Relaxed structures from a DFT study of F2 adsorbed on chlorinated monoclinic HfO2(-111), with 2.3 terminal Cl and 6.9 bridging Cl per nm²

They can include metastable forms and reference structures, such as a clean host or a free molecule. Learned potentials proposed many of the starting structures, and made any amorphous part.

A slab (Cl24F2Hf36O60), relaxed in r2SCAN+rVV10 with the first 42 atoms held:
122
Lattice="11.8704 0 0 -4.9449 11.0328 0 0 0 28" pbc="T T F"
Cl 4.511 2.11 5
Cl -1.092 5.788 5.001
Cl 5.171 9.465 5
Cl -0.351 2.509 5.469
Cl 5.913 6.187 5.468
Cl 0.31 9.863 5.469
Cl 7.944 3.608 5.684
Cl 2.34 7.286 5.684
Cl -3.265 10.963 5.684
Cl 7.888 0.628 5.99
Cl 2.283 4.305 5.99
Cl -3.322 7.982 5.99
O 10.39 0.469 7.192
Hf 9.594 2.335 7.177
O 4.785 4.146 7.191
Hf 3.989 6.012 7.177
O -0.821 7.824 7.192
Hf -1.616 9.69 7.177
Hf 3.752 2.41 7.281
Hf -1.853 6.087 7.281
Hf 4.412 9.765 7.281
O 4.139 0.48 7.472
O -1.466 4.158 7.473
O 4.799 7.835 7.473
Hf 6.124 0.074 7.667
Hf 0.519 3.752 7.667
Hf 6.784 7.429 7.666
O 1.78 2.051 7.759
O 8.045 5.729 7.76
O 2.44 9.406 7.759
Hf 0.452 0.42 7.875
Hf 6.717 4.098 7.874
Hf 1.112 7.775 7.874
O 5.896 2.092 8.122
O 0.29 5.77 8.122
O 6.556 9.447 8.122
O -0.585 2.196 8.509
O 5.681 5.873 8.509
O 0.076 9.551 8.509
O 8.383 2.891 8.671
O 2.777 6.569 8.671
O -2.828 10.246 8.671
O 3.762 2.921 9.389
O -1.847 6.601 9.388
O 4.42 10.275 9.386
O 6.625 0.19 9.747
O 1.02 3.868 9.746
O 7.282 7.545 9.748
O 0.229 0.29 9.985
O 6.493 3.966 9.985
O 0.89 7.645 9.986
Hf 5.445 2.028 10.276
Hf -0.17 5.714 10.284
Hf 6.1 9.386 10.283
O 4.194 0.411 10.448
O -1.412 4.087 10.448
O 4.85 7.762 10.451
Hf -0.274 2.314 10.624
Hf 5.991 5.992 10.624
Hf 0.385 9.673 10.629
Hf 8.529 3.481 10.665
Hf 2.922 7.154 10.668
Hf -2.683 10.834 10.668
O 9.672 1.692 10.829
O 4.065 5.364 10.836
O -1.537 9.049 10.828
Hf 8.432 0.06 10.979
Hf 2.813 3.738 10.973
Hf -2.782 7.421 10.982
O 1.755 1.821 11.294
O 8.02 5.501 11.293
O 2.412 9.174 11.3
O 7.24 1.91 11.51
O 1.63 5.585 11.516
O -3.968 9.268 11.511
O 4.495 2.832 11.886
O -1.109 6.524 11.882
O 5.155 10.194 11.88
O -0.116 2.909 12.642
O 6.135 6.577 12.645
O 8.853 3.591 12.745
O 0.53 10.267 12.651
O 3.242 7.253 12.754
O -2.358 10.952 12.752
O 7.979 0.004 13.141
O 2.379 3.677 13.136
O -3.237 7.359 13.145
Hf 1.546 1.673 13.417
Hf 7.818 5.359 13.411
Hf 2.202 9.036 13.416
O 0.203 0.06 13.492
O 6.476 3.743 13.481
O 0.87 7.413 13.51
Hf 7.742 2.025 13.561
Hf 2.126 5.699 13.569
Hf -3.477 9.383 13.573
O 9.724 1.625 13.801
O 4.108 5.288 13.849
O -1.489 8.98 13.799
Hf 4.509 3.356 13.942
Hf -1.104 7.051 13.995
Hf 5.158 10.724 13.989
Hf -1.349 3.446 14.136
O -2.136 5.309 14.113
Hf 4.91 7.122 14.141
O 4.117 8.983 14.11
O 3.453 1.636 14.16
Hf -0.697 10.8 14.165
Cl 5.993 1.497 15.238
Cl 0.386 5.143 15.267
Cl 6.632 8.813 15.254
Cl 0.315 2.168 15.607
Cl 6.582 5.839 15.606
Cl 0.988 9.542 15.608
Cl 8.592 3.263 15.801
Cl 2.984 6.941 15.819
Cl -2.678 10.584 15.771
Cl 3.755 3.719 16.307
Cl -1.809 7.349 16.286
Cl 4.443 11.025 16.278
F 4.025 1.685 17.265
F 4.346 0.304 17.866

A slab (Cl24F2Hf36O60), relaxed in r2SCAN+rVV10 with the first 42 atoms held:
122
Lattice="11.8704 0 0 -4.9449 11.0328 0 0 0 28" pbc="T T F"
Cl 4.511 2.11 5
Cl -1.092 5.788 5.001
Cl 5.171 9.465 5
Cl -0.351 2.509 5.469
Cl 5.913 6.187 5.468
Cl 0.31 9.863 5.469
Cl 7.944 3.608 5.684
Cl 2.34 7.286 5.684
Cl -3.265 10.963 5.684
Cl 7.888 0.628 5.99
Cl 2.283 4.305 5.99
Cl -3.322 7.982 5.99
O 10.39 0.469 7.192
Hf 9.594 2.335 7.177
O 4.785 4.146 7.191
Hf 3.989 6.012 7.177
O -0.821 7.824 7.192
Hf -1.616 9.69 7.177
Hf 3.752 2.41 7.281
Hf -1.853 6.087 7.281
Hf 4.412 9.765 7.281
O 4.139 0.48 7.472
O -1.466 4.158 7.473
O 4.799 7.835 7.473
Hf 6.124 0.074 7.667
Hf 0.519 3.752 7.667
Hf 6.784 7.429 7.666
O 1.78 2.051 7.759
O 8.045 5.729 7.76
O 2.44 9.406 7.759
Hf 0.452 0.42 7.875
Hf 6.717 4.098 7.874
Hf 1.112 7.775 7.874
O 5.896 2.092 8.122
O 0.29 5.77 8.122
O 6.556 9.447 8.122
O -0.585 2.196 8.509
O 5.681 5.873 8.509
O 0.076 9.551 8.509
O 8.383 2.891 8.671
O 2.777 6.569 8.671
O -2.828 10.246 8.671
O 3.76 2.921 9.389
O -1.846 6.599 9.388
O 4.419 10.276 9.389
O 6.624 0.19 9.747
O 1.019 3.868 9.747
O 7.284 7.545 9.748
O 0.229 0.289 9.986
O 6.495 3.966 9.986
O 0.89 7.645 9.985
Hf 5.44 2.031 10.282
Hf -0.168 5.711 10.284
Hf 6.098 9.387 10.284
O 4.192 0.41 10.452
O -1.413 4.087 10.451
O 4.852 7.764 10.452
Hf -0.274 2.315 10.622
Hf 5.993 5.993 10.623
Hf 0.388 9.67 10.623
Hf 8.527 3.477 10.668
Hf 2.922 7.154 10.667
Hf -2.682 10.832 10.667
O 9.672 1.692 10.827
O 4.067 5.368 10.83
O -1.538 9.047 10.827
Hf 8.43 0.062 10.983
Hf 2.821 3.74 10.979
Hf -2.782 7.417 10.982
O 1.756 1.819 11.294
O 8.02 5.498 11.296
O 2.416 9.174 11.297
O 7.238 1.907 11.517
O 1.632 5.586 11.516
O -3.972 9.263 11.517
O 4.497 2.844 11.884
O -1.108 6.523 11.883
O 5.157 10.199 11.883
O -0.121 2.904 12.641
O 6.141 6.58 12.643
O 0.538 10.26 12.642
O 8.844 3.585 12.75
O 3.24 7.26 12.751
O -2.367 10.941 12.75
O 7.974 0 13.147
O 2.371 3.679 13.142
O -3.236 7.356 13.146
Hf 1.546 1.677 13.411
Hf 7.814 5.355 13.414
Hf 2.209 9.032 13.413
O 0.208 0.057 13.508
O 6.473 3.735 13.5
O 0.868 7.414 13.509
Hf 7.734 2.021 13.575
Hf 2.126 5.7 13.571
Hf -3.478 9.377 13.573
O 9.719 1.621 13.8
O 4.11 5.297 13.82
O -1.493 8.979 13.806
Hf 4.503 3.366 13.975
Hf -1.105 7.048 13.993
Hf 5.16 10.724 13.993
O 3.463 1.63 14.111
Hf -1.354 3.443 14.135
O -2.138 5.307 14.109
Hf 4.913 7.119 14.14
O 4.127 8.982 14.11
Hf -0.693 10.799 14.136
Cl 5.976 1.48 15.266
Cl 0.381 5.144 15.267
Cl 6.645 8.823 15.27
Cl 0.311 2.166 15.605
Cl 6.575 5.84 15.606
Cl 0.976 9.531 15.605
Cl 8.589 3.261 15.8
Cl 2.983 6.942 15.81
Cl -2.619 10.615 15.809
Cl 3.732 3.656 16.286
Cl -1.826 7.343 16.284
Cl 4.43 11.025 16.28
F 5.835 3.475 17.775
F 6.987 3.361 18.624

A slab (Cl24F2Hf36O60), relaxed in r2SCAN+rVV10 with the first 42 atoms held:
122
Lattice="11.8704 0 0 -4.9449 11.0328 0 0 0 28" pbc="T T F"
Cl 4.511 2.11 5
Cl -1.092 5.788 5.001
Cl 5.171 9.465 5
Cl -0.351 2.509 5.469
Cl 5.913 6.187 5.468
Cl 0.31 9.863 5.469
Cl 7.944 3.608 5.684
Cl 2.34 7.286 5.684
Cl -3.265 10.963 5.684
Cl 7.888 0.628 5.99
Cl 2.283 4.305 5.99
Cl -3.322 7.982 5.99
O 10.39 0.469 7.192
Hf 9.594 2.335 7.177
O 4.785 4.146 7.191
Hf 3.989 6.012 7.177
O -0.821 7.824 7.192
Hf -1.616 9.69 7.177
Hf 3.752 2.41 7.281
Hf -1.853 6.087 7.281
Hf 4.412 9.765 7.281
O 4.139 0.48 7.472
O -1.466 4.158 7.473
O 4.799 7.835 7.473
Hf 6.124 0.074 7.667
Hf 0.519 3.752 7.667
Hf 6.784 7.429 7.666
O 1.78 2.051 7.759
O 8.045 5.729 7.76
O 2.44 9.406 7.759
Hf 0.452 0.42 7.875
Hf 6.717 4.098 7.874
Hf 1.112 7.775 7.874
O 5.896 2.092 8.122
O 0.29 5.77 8.122
O 6.556 9.447 8.122
O -0.585 2.196 8.509
O 5.681 5.873 8.509
O 0.076 9.551 8.509
O 8.383 2.891 8.671
O 2.777 6.569 8.671
O -2.828 10.246 8.671
O 3.761 2.928 9.388
O -1.847 6.593 9.394
O 4.426 10.28 9.393
O 6.63 0.199 9.741
O 1.016 3.867 9.751
O 7.29 7.543 9.752
O 0.228 0.288 9.989
O 6.5 3.971 9.989
O 0.886 7.642 9.983
Hf 5.438 2.035 10.283
Hf -0.163 5.706 10.284
Hf 6.106 9.382 10.283
O 4.182 0.416 10.412
O 4.858 7.766 10.436
O -1.416 4.084 10.458
Hf -0.273 2.315 10.629
Hf 5.987 6 10.641
Hf 0.382 9.672 10.602
Hf 8.525 3.475 10.678
Hf 2.924 7.163 10.661
Hf -2.68 10.836 10.663
O 9.673 1.687 10.843
O 4.068 5.372 10.822
O -1.541 9.043 10.829
Hf 8.42 0.062 10.975
Hf 2.828 3.743 10.983
Hf -2.776 7.411 10.987
O 1.755 1.821 11.298
O 8.007 5.496 11.327
O 2.409 9.184 11.282
O 7.239 1.912 11.528
O 1.637 5.592 11.511
O -3.969 9.261 11.518
O 4.504 2.847 11.882
O -1.105 6.508 11.89
O 5.146 10.166 11.898
O 0.536 10.32 12.565
O -0.127 2.901 12.652
O 6.118 6.599 12.678
O 3.253 7.288 12.715
O -2.343 10.941 12.743
O 8.848 3.583 12.772
O 7.99 0.001 13.142
O 2.373 3.671 13.147
O -3.222 7.355 13.161
Hf 1.567 1.676 13.415
Hf 7.805 5.363 13.438
Hf 2.188 9.051 13.394
O 0.214 0.063 13.497
O 0.872 7.432 13.526
Hf 7.739 2.017 13.591
O 6.48 3.716 13.555
Hf 2.144 5.714 13.562
Hf -3.457 9.385 13.558
O 4.129 5.28 13.765
O -1.464 8.973 13.804
O 9.724 1.608 13.851
Hf 4.503 3.359 13.994
Hf -1.093 7.038 13.999
Hf 5.158 10.699 13.966
O 3.496 1.611 14.111
Hf -0.647 10.777 14.118
Hf -1.346 3.439 14.153
O -2.148 5.305 14.159
Hf 4.855 7.109 14.186
O 4.056 8.982 14.221
F 0.976 9.657 14.986
F 2.949 6.842 15.184
Cl 6.657 8.825 15.214
Cl 6.015 1.372 15.316
Cl 0.421 5.158 15.272
Cl 0.336 2.172 15.611
Cl 6.544 5.853 15.64
Cl 8.587 3.248 15.832
Cl -2.588 10.608 15.801
Cl 3.76 3.701 16.27
Cl -1.685 7.4 16.312
Cl 4.509 11.03 16.325
Cl 4.24 8.427 17.486
Cl 4.026 6.593 18.32
